Relaxed surfaces of Ba7Hf4O17 (C2/c)

Miller indices refer to the conventional cell with roughly a = 49.3 Å, b = 4.2 Å, c = 8.3 Å, beta = 94.7°. A slab's termination, or an adsorbate's site, needn't be the most stable one. Unless it was free, the lattice is the bulk crystal's, which may come from another functional.

A (31-2) slab (56 Ba, 32 Hf and 136 O atoms), relaxed in r2SCAN+rVV10 with the first 92 atoms held:
224
Lattice="11.8158 0 0 -5.8598 24.7556 0 0 0 29.1187" pbc="T T F"
O -0.019 14.419 12.196
Hf -0.014 6.936 12.302
Hf 5.91 6.935 12.287
O -4.375 19.099 12.334
O -1.433 19.101 12.346
O 4.474 19.101 12.347
O 8.81 11.618 12.422
O 1.508 19.102 12.359
O 5.914 4.844 12.539
O -0.018 4.847 12.562
Ba 2.948 4.827 12.553
Ba 8.856 4.826 12.553
Hf -0.007 2.784 12.804
Hf 5.903 2.784 12.801
O -0.006 0.717 13.055
Ba 2.948 0.717 13.055
O 5.902 0.717 13.055
Ba 8.856 0.717 13.055
Hf 0.041 23.406 13.309
Hf 5.951 23.406 13.307
O 5.962 21.343 13.548
O 0.03 21.346 13.572
Ba -2.912 21.363 13.558
Ba 2.996 21.363 13.558
O -2.866 14.572 13.688
O -1.497 7.091 13.776
O 1.47 7.089 13.764
O 4.436 7.088 13.752
O 7.377 7.089 13.764
Hf 0.034 19.255 13.824
Hf 5.958 19.253 13.808
O 5.963 11.771 13.915
O 6.009 17.2 14.006
Ba 6.238 14.585 14.096
O -0.018 17.215 14.125
Ba -2.912 17.336 14.053
Ba 2.999 17.336 14.05
O 1.47 2.96 14.269
O 4.426 2.96 14.267
O 7.378 2.96 14.269
O 10.329 2.96 14.271
O 3.755 14.678 14.311
Ba 3.234 11.893 14.374
O 2.301 14.662 14.423
O 0.686 11.887 14.619
O -0.768 11.871 14.731
Ba -0.247 14.655 14.668
O -4.39 23.588 14.774
O -1.439 23.589 14.776
O 1.518 23.588 14.774
O 4.474 23.588 14.771
O 3.005 9.334 14.918
Ba 8.565 11.963 14.947
Ba -0.012 9.212 14.992
Ba 5.899 9.212 14.989
O 8.794 9.348 15.036
O -2.976 14.778 15.128
Hf 2.953 7.293 15.219
Hf 8.845 7.295 15.235
O -4.39 19.459 15.278
O -1.449 19.461 15.291
O 1.517 19.459 15.279
O 4.484 19.458 15.266
O 5.853 11.977 15.354
Ba -0.009 5.185 15.485
O 2.957 5.203 15.471
Ba 5.899 5.185 15.485
O 8.841 5.205 15.495
Hf 2.947 3.143 15.733
Hf 8.852 3.143 15.736
Ba -0.009 1.076 15.987
O 2.945 1.076 15.987
Ba 5.899 1.076 15.987
O 8.853 1.076 15.987
Hf -2.916 23.765 16.242
Hf 2.995 23.764 16.239
O -2.927 21.705 16.504
Ba 0.039 21.722 16.49
O 3.005 21.702 16.48
Ba 5.947 21.722 16.49
O 5.993 14.93 16.62
O -1.487 7.448 16.696
O 1.479 7.446 16.684
O 4.42 7.448 16.696
O 7.362 7.449 16.708
Hf 3.001 19.612 16.74
O 3.006 12.13 16.847
Hf -2.923 19.614 16.756
O 3.052 17.559 16.938
Ba 3.281 14.944 17.028
Ba 0.042 17.695 16.982
Ba 5.947 17.695 16.986
Ba 5.665 3.993 7.978
O 4.64 6.335 8.097
O 8.269 7.513 8.198
O 1.31 6.403 8.253
O 4.362 2.087 8.511
O 7.363 2.163 8.581
O 1.175 2.239 8.81
Ba 5.622 20.427 8.797
Ba 5.808 8.224 8.968
Ba 0.474 8.441 9.062
Hf 3.044 6.459 9.272
O 2.964 8.535 9.316
O 4.805 22.79 9.25
O 9.094 4.373 9.409
O 4.29 18.508 9.449
Ba 0.206 4.448 9.529
O 7.352 18.735 9.501
Hf 8.844 6.348 9.555
Hf 2.894 2.411 9.766
O 2.944 4.419 9.777
Ba 5.81 0.614 9.95
Hf 8.698 2.383 9.932
O -2.938 24.732 9.876
O 8.933 0.281 10.122
Ba 0.045 0.439 10.067
O -2.57 20.956 10.226
O 2.751 20.922 10.427
Hf 3.29 23.011 10.43
O -1.417 6.926 10.647
Hf -2.952 22.944 10.588
O 0.074 14.206 10.734
Ba 5.938 16.965 10.843
O 7.481 6.707 10.881
O 4.438 6.811 10.923
O 8.941 11.459 10.944
Hf -3.11 18.947 10.857
Ba 0.137 21.004 10.897
O 1.489 6.741 10.978
O -2.64 16.984 11.019
Hf 3.141 18.893 10.96
O 10.429 2.548 11.23
Ba -2.611 14.277 11.2
O 6.762 14.363 11.342
O 2.716 16.91 11.297
O 4.428 2.35 11.409
Ba 0.035 16.896 11.399
O 1.571 2.47 11.531
O 7.501 2.561 11.455
Ba 6.184 11.634 11.465
O 5.306 14.348 11.458
Ba 2.761 14.253 11.628
O 3.665 11.662 11.713
O 1.385 23.127 11.689
O 2.212 11.611 11.832
O -4.405 23.147 11.815
O -1.476 23.121 11.823
Ba 2.991 8.877 11.896
O 6.084 9.016 11.998
O 4.315 23.225 12.046
Ba -0.253 11.603 12.051
Ba 8.846 8.926 12.161
O -0.1 9.032 12.151
O 10.486 3.312 17.004
O -3.119 17.565 17.044
O 4.467 3.414 17.219
O 7.394 3.396 17.235
O 1.599 3.418 17.35
O -0.68 14.929 17.344
O 0.78 14.946 17.285
O 1.409 24.09 17.507
Ba 2.979 9.633 17.593
O 8.209 12.146 17.584
Ba 0.185 12.245 17.562
O -4.519 23.903 17.611
O 0.27 9.617 17.739
Ba -3.232 14.973 17.683
O -1.474 24.116 17.664
O 4.364 23.968 17.823
Ba 2.852 5.54 18.144
Hf -0.146 7.646 18.081
O 5.637 9.512 18.094
Ba 5.683 12.214 18.134
O 5.85 15.181 18.069
O -1.411 19.738 18.08
O 1.524 19.803 18.073
Hf 6.106 7.564 18.2
Ba 8.857 9.522 18.217
O 4.505 19.813 18.229
O 2.888 12.25 18.313
O -4.406 19.856 18.314
O -2.39 12.226 18.417
Hf 5.936 3.582 18.459
Hf -0.283 3.516 18.607
O 0.235 5.61 18.614
O 5.541 5.562 18.828
O -0.075 1.48 18.911
Ba 8.828 1.358 18.974
Hf 6.092 24.132 19.134
Ba 3.054 1.163 19.199
O 5.934 1.783 19.165
O 0.074 22.091 19.243
Hf 0.15 24.135 19.297
O 7.49 7.743 19.536
Hf 5.919 20.1 19.516
Ba 2.819 22.099 19.523
O -1.276 8.025 19.613
O 3.061 15.271 19.67
O 0.085 17.914 19.661
O 5.712 22.095 19.71
O 10.032 3.728 19.808
Hf 0.067 20.018 19.772
Ba 0.337 15.47 19.987
Ba -2.679 18.12 19.97
Ba 2.877 18.121 19.978
Ba -2.641 22.284 19.959
O 0.04 12.786 20.059
O -2.161 15.484 20.151
Ba 9.238 6.086 20.273
O 1.861 24.305 20.25
O -3.605 15.485 20.37
O -4.354 24.328 20.42
O 6.588 12.976 20.518
O 5.749 18.407 20.453
O -1.38 24.352 20.462
O 5.126 12.866 20.634
Ba 5.662 15.461 20.598
Ba 2.636 12.926 20.801
O 1.76 20.107 20.798
Ba -2.561 13.054 20.868
O -1.579 20.115 20.869
O 2.934 15.518 21.131
O 0.05 13.26 21.462

A (31-3) slab (70 Ba, 40 Hf and 170 O atoms), relaxed in r2SCAN+rVV10 with the first 115 atoms held:
280
Lattice="15.0652 0 0 -6.3353 24.6382 0 0 0 28.8313" pbc="T T F"
Ba 13.319 4.763 12.087
O 1.947 14.355 12.113
O 4.101 21.081 12.105
O 5.786 2.708 12.237
O 1.221 8.977 12.313
O -3.46 19.008 12.276
Hf 4.096 18.981 12.263
Ba 13.319 0.634 12.389
Ba 4.426 14.309 12.383
O 4.157 16.922 12.372
Hf 1.159 6.924 12.503
O 8.668 6.899 12.521
O 7.165 14.355 12.514
O -0.549 23.199 12.541
O 1.164 4.823 12.654
Ba 6.984 21.143 12.691
O 8.68 2.75 12.817
Hf 1.152 2.753 12.814
O -0.549 19.05 12.844
Ba 4.048 8.894 12.943
O 1.15 0.676 12.967
Ba 6.983 17.097 12.99
O 11.58 6.941 13.089
Hf -5.187 23.238 13.12
O 2.35 23.241 13.117
Ba 4.047 4.847 13.242
O -5.199 21.167 13.279
O 11.58 2.792 13.393
O 3.865 11.636 13.42
O 2.362 19.091 13.412
Hf 9.871 19.067 13.43
Ba 4.047 0.718 13.544
O 6.874 9.069 13.562
Ba 6.604 11.681 13.55
O 9.809 17.013 13.62
O -0.574 6.982 13.657
Hf 6.934 7.009 13.671
O 5.244 23.283 13.696
O 6.93 4.909 13.828
O 9.083 11.635 13.82
Ba -2.288 21.228 13.846
O 6.772 14.487 13.912
O -0.587 2.834 13.969
Hf 6.942 2.838 13.971
O 10.531 11.678 13.996
Ba 9.54 14.427 13.99
O 5.244 19.134 13.999
O 6.943 0.761 14.122
Ba 9.837 8.978 14.101
Ba -2.285 17.181 14.143
O 2.307 7.025 14.245
O -2.979 14.482 14.248
Ba -1.989 11.733 14.254
O 0.78 11.673 14.332
Hf 0.61 23.322 14.273
O 8.138 23.326 14.275
Ba 9.84 4.932 14.398
O -1.531 14.524 14.424
O 0.622 21.25 14.416
O 2.308 2.877 14.548
O -2.258 9.146 14.624
Hf 0.617 19.151 14.573
O 8.126 19.177 14.587
Ba 9.84 0.803 14.7
Ba 0.947 14.478 14.694
O 0.678 17.091 14.682
O 5.189 7.068 14.832
Hf 12.746 7.093 14.814
O 3.686 14.524 14.824
O -4.028 23.368 14.851
O 12.751 4.992 14.965
Ba 3.505 21.312 15.002
O 5.202 2.919 15.127
Hf 12.738 2.922 15.124
O -4.028 19.219 15.155
O 12.737 0.845 15.277
Ba 0.569 9.063 15.254
Ba 3.504 17.266 15.301
O 8.101 7.11 15.4
O -1.129 23.41 15.427
Hf 6.4 23.407 15.43
Ba 0.568 5.016 15.553
O 6.387 21.336 15.59
O 8.101 2.961 15.703
O 0.386 11.805 15.731
Hf 6.392 19.236 15.741
O -1.117 19.261 15.723
Ba 0.568 0.888 15.855
O 3.395 9.238 15.872
Ba 3.125 11.85 15.861
O 6.331 17.182 15.931
Hf 3.455 7.178 15.982
O 11.012 7.151 15.968
O 1.765 23.452 16.007
O 3.451 5.078 16.139
O 5.604 11.804 16.131
O 3.293 14.656 16.223
Ba 9.298 21.397 16.157
Hf 3.463 3.007 16.282
O 11 3.003 16.279
O 7.052 11.847 16.307
Ba 6.062 14.596 16.3
O 1.765 19.303 16.31
O 3.465 0.93 16.433
Ba 6.358 9.147 16.412
Ba 9.301 17.35 16.454
O -1.171 7.194 16.555
O -2.699 11.842 16.643
Ba 9.598 11.902 16.565
O 8.607 14.651 16.559
Hf -2.869 23.491 16.583
O 4.659 23.495 16.586
Ba 6.361 5.101 16.708
O 10.055 14.693 16.734
O -2.857 21.419 16.727
Ba 1.601 4.18 8.031
O 0.738 6.532 8.138
O 0.38 2.038 8.244
O 6.03 18.888 8.514
O 3.351 2.495 8.948
O -1.046 4.408 9.111
O 13.571 0.152 9.152
Ba 10.725 0.496 9.162
Hf -0.983 6.588 9.191
O -0.969 8.555 9.154
Ba 1.478 8.718 9.213
O 1.086 11.389 9.247
Ba 1.66 13.757 9.304
Hf 13.962 2.476 9.426
O 2.56 11.407 9.398
Ba 4.431 20.792 9.362
O 7.955 21.002 9.4
O 7.786 11.428 9.546
O 3.984 14.338 9.519
Ba 4.86 16.896 9.534
O 4.98 8.424 9.569
Ba 5.09 11.253 9.619
O 5.413 14.179 9.77
O 0.051 22.963 9.839
Hf 7.509 22.957 9.802
Ba 1.813 0.715 9.92
O 8.988 6.704 9.869
Hf 7.412 18.945 9.889
O 7.715 16.955 10.017
O 9.159 2.279 10.076
O 4.972 4.681 10.104
Ba 7.898 14.128 10.09
O 10.609 14.222 10.101
O 0.102 18.803 10.179
O 3.181 23.04 10.167
O 12.26 6.643 10.267
O 12.133 2.351 10.42
Hf 4.623 6.664 10.354
O 3.243 18.839 10.423
Hf 4.452 2.655 10.52
O 4.631 0.551 10.644
Ba 7.731 8.664 10.604
Ba -4.55 20.972 10.657
O -1.925 20.985 10.834
O 5.886 22.796 10.771
Ba 7.781 4.666 10.9
O -0.031 6.673 10.897
Ba 10.408 16.85 10.93
Hf -1.529 23.119 10.861
O 7.363 11.573 10.966
O -0.041 2.382 11.086
Ba 7.566 0.524 11.225
Hf 10.468 6.818 11.197
Ba 10.133 11.452 11.196
O -2.027 16.931 11.197
Hf -1.538 18.918 11.165
O 6.007 19.066 11.249
Ba 1.223 21.082 11.173
O 2.966 6.878 11.309
O 8.745 23.14 11.27
O 10.339 8.936 11.37
O 10.216 14.292 11.524
O 8.876 19.084 11.519
Hf 10.415 2.708 11.62
O 10.406 4.723 11.585
Ba -1.844 8.891 11.582
O -2.516 11.627 11.573
Ba -2.058 14.248 11.62
O 0.569 14.496 11.591
O 2.938 2.675 11.744
Ba 1.307 17.138 11.727
O 10.54 0.538 11.817
O -1.08 11.75 11.77
O -3.557 23.136 11.763
O 5.781 6.871 11.884
Ba 1.432 11.466 11.936
O 4.275 11.464 12.01
Hf 4.03 23.149 12.009
Ba 6.497 1.007 16.945
O 13.926 3.123 16.872
Hf -2.904 19.335 16.941
O 1.658 7.251 17.042
O 9.231 9.337 16.999
O -2.634 17.256 16.959
O 4.638 19.298 16.98
Hf 9.31 7.204 17.146
Ba -2.53 14.709 17.147
O 7.657 23.659 17.065
O 9.235 5.165 17.226
O 0.24 14.623 17.223
Ba 0.079 21.528 17.15
O 7.665 19.355 17.295
O 1.713 3.161 17.44
Ba 12.219 9.146 17.412
O 9.231 0.975 17.501
Hf 9.3 2.97 17.516
Ba 0.019 17.393 17.621
O -4.611 23.736 17.552
O 4.699 7.323 17.689
Ba 12.018 5.153 17.771
O 2.89 21.416 17.811
O 4.768 3.065 17.879
Hf 2.827 19.385 17.949
Hf 3.014 23.523 17.86
O -4.576 19.336 17.956
O -3.012 11.881 18.097
Ba -0.269 11.944 18.106
O 2.847 17.336 18.093
Hf 0.185 7.259 18.339
O -0.32 9.23 18.267
Hf 0.042 3.261 18.383
O -1.752 23.657 18.393
O 7.677 7.18 18.495
O 2.131 11.903 18.462
Ba 12.065 0.815 18.614
O 3.581 11.901 18.616
O -0.185 14.739 18.642
Ba 2.596 14.751 18.64
O -1.632 19.635 18.624
O 7.508 3.268 18.658
O 1.054 23.593 18.732
O -0.388 5.236 18.75
O 10.504 7.405 18.8
O 5.071 14.633 18.848
Ba 5.956 17.499 18.766
Ba 5.916 21.706 18.841
O 8.819 21.575 18.877
O -0.003 1.438 19.018
Ba 2.892 9.269 19.004
Ba 6.08 12.089 18.999
O 6.51 14.738 18.997
O 8.685 17.364 19.039
Hf 8.763 23.623 19.005
O 10.478 3.476 19.061
O 8.996 12.031 19.061
O 6.246 9.406 19.15
O 1.184 19.462 19.231
Hf 5.744 7.382 19.34
Ba 8.912 14.982 19.324
Hf 8.648 19.46 19.283
Ba 2.767 1.078 19.402
O 4.145 23.65 19.368
Hf 5.534 3.234 19.645
Ba 8.763 9.409 19.56
O -3.511 14.856 19.557
O 5.912 5.327 19.84
Hf -0.463 23.81 19.824
O 7.049 23.751 19.844
Ba 8.78 5.149 19.904
O 1.35 7.396 19.879
Ba -3.744 21.579 19.885
O 6.79 19.475 19.951
O 5.666 1.16 20.078
Hf -0.484 19.98 20.185
Ba -3.464 17.689 20.26
O -4.799 23.78 20.309
Ba 11.187 12.577 20.426
O 3.805 3.381 20.532
O 8.65 12.022 20.501
O 4.336 7.761 20.615
O -0.804 21.959 20.591
O -5.013 19.519 20.685
Ba 2.976 5.721 20.883
O 11.033 14.976 20.942
O -1.272 18.686 21.265

A (111) slab (42 Ba, 24 Hf and 102 O atoms), relaxed in r2SCAN+rVV10 with the first 64 atoms held:
168
Lattice="9.3384 0 0 -0.8669 24.7283 0 0 0 26.9521" pbc="T T F"
O -0.119 12.614 11.51
Ba 5.662 23.577 11.544
O -0.044 7.219 11.624
Ba 2.676 12.567 11.61
O 2.821 15.189 11.614
O 1.859 0.914 11.777
Hf 2.855 17.246 11.78
O 7.536 17.274 11.758
Ba 6.529 2.962 12.008
O 6.349 9.731 12.026
O 2.852 19.337 12.021
O 1.86 5.048 12.243
Ba -0.19 9.776 12.203
Hf 2.858 21.402 12.241
O 7.53 21.406 12.237
Ba 6.528 6.994 12.46
Ba 0.058 15.221 12.486
O 2.859 23.472 12.473
Hf 3.727 0.813 12.704
O 8.394 0.809 12.708
Ba 6.775 12.439 12.742
O 4.726 17.168 12.702
O 3.734 2.878 12.924
O 0.236 12.485 12.919
Ba 0.057 19.253 12.937
O 8.388 4.941 13.187
Hf 3.731 4.97 13.165
O 4.726 21.301 13.168
O 3.765 7.026 13.331
Ba 3.909 9.649 13.335
O 6.63 14.997 13.321
O 6.705 9.601 13.435
Ba 0.057 23.367 13.401
O 5.593 0.705 13.634
Hf 6.598 17.038 13.618
O 1.916 17.061 13.646
O 4.491 12.392 13.742
O 6.6 19.131 13.849
Ba 0.924 2.753 13.865
O 5.593 4.838 14.1
O 1.923 21.196 14.099
Hf 6.594 21.193 14.094
Ba 0.921 6.784 14.321
O 3.146 12.3 14.299
Ba 3.794 15.012 14.339
O 6.593 23.262 14.33
O 1.569 9.497 14.361
O 2.792 0.601 14.56
Hf 7.459 0.603 14.565
O 8.46 16.958 14.559
O 7.453 2.665 14.811
Ba 3.791 19.044 14.794
O 0.224 9.405 14.917
O 2.799 4.736 15.013
Hf 7.455 4.758 15.041
O 8.46 21.092 15.025
O 7.349 12.195 15.224
O 7.423 6.8 15.338
Ba 0.806 12.148 15.324
O 0.95 14.77 15.328
Ba 3.791 23.158 15.258
O -0.011 0.496 15.491
Hf 0.984 16.827 15.495
O 5.666 16.855 15.472
O 4.036 16.595 7.296
O 4.416 19.991 7.96
O 8.307 10.083 8.189
O 3.779 1.398 8.257
O 0.485 17.531 8.298
Hf 4.828 17.99 8.252
Ba 8.498 3.241 8.567
Ba 1.66 10.491 8.574
O 4.635 23.807 8.631
Ba 2.088 15.643 8.693
O 3.746 5.508 8.772
O 0.443 21.816 8.759
Hf 4.868 21.821 8.75
O 5.855 3.292 9.039
O 1.735 12.735 8.982
O 6.574 17.539 9.016
Hf 5.481 1.162 9.073
O 0.836 1.449 9.078
Ba 8.446 7.391 9.057
Ba 8.588 13.068 9.072
Ba 1.732 19.663 9.142
Ba 1.643 24.038 9.277
Hf 5.497 5.307 9.523
O 0.738 5.376 9.457
O 5.978 7.334 9.529
O 8.614 10.031 9.64
Ba 5.872 10.101 9.604
O 6.565 21.627 9.564
Ba 2.704 3.168 9.785
Hf 8.559 17.436 9.774
O 7.435 1.153 9.935
O 8.448 15.365 9.907
O 3.819 17.583 9.906
O 6.357 12.74 10.053
O 8.534 19.507 10.248
Hf -0.752 21.611 10.28
O 3.802 21.594 10.341
O 7.479 5.199 10.37
Ba 2.714 7.017 10.492
O 3.462 9.742 10.451
Ba 5.799 15.405 10.612
O 5.064 12.555 10.704
O 8.501 23.644 10.718
Hf -0.021 0.946 10.8
O 4.748 1.032 10.891
O 0.995 17.341 10.977
O 2.132 9.793 11.075
O -0.082 3.069 11.171
Ba 5.879 19.434 11.202
Hf -0.004 5.1 11.319
O 4.758 5.161 11.352
O 0.971 21.451 11.477
Ba 4.5 2.615 15.528
O 4.401 9.38 15.795
O 1.052 18.941 15.765
O -0.01 4.651 15.898
Ba 7.199 9.163 15.93
Hf 0.989 21.013 15.909
O 5.544 21.057 15.955
Ba 4.528 6.569 16.114
O 1.071 23.071 16.158
Hf 1.788 0.462 16.427
Ba 7.6 15.046 16.378
O 6.585 0.25 16.543
Ba 4.763 12.029 16.496
O 2.851 16.846 16.493
O 1.825 2.491 16.576
O 7.658 11.749 16.588
O 1.948 6.669 16.885
O 6.55 4.319 16.959
Hf 1.809 4.602 17.019
Ba 7.662 18.858 17.044
O 2.85 20.998 17.026
Ba 2.026 9.157 17.096
O 4.447 14.713 17.142
Ba 7.653 22.814 17.132
O 4.761 9.324 17.227
Hf 4.859 16.72 17.249
O 3.755 0.303 17.343
O 0.269 16.679 17.41
O 2.433 12.006 17.477
O 7.174 12.675 17.607
Ba 8.66 2.358 17.662
O 3.784 4.453 17.767
Ba 1.976 14.632 17.832
O 4.481 18.78 17.77
O 0.249 20.804 17.825
Hf 4.853 20.824 17.77
Hf 5.487 0.164 18.114
O 9.008 8.993 18.118
O 1.111 12.032 18.106
O 6.568 16.635 18.11
O -0.01 24.678 18.148
Ba 1.826 18.709 18.205
Ba 8.314 6.251 18.282
O 0.62 4.37 18.549
O 6.61 20.775 18.504
O 4.551 22.909 18.467
Hf 5.504 3.95 18.581
O 7.603 8.927 18.597
Ba 1.652 22.802 18.716
O 5.924 1.952 18.917
Ba 8.469 11.102 19.248
O 6.346 5.24 19.624
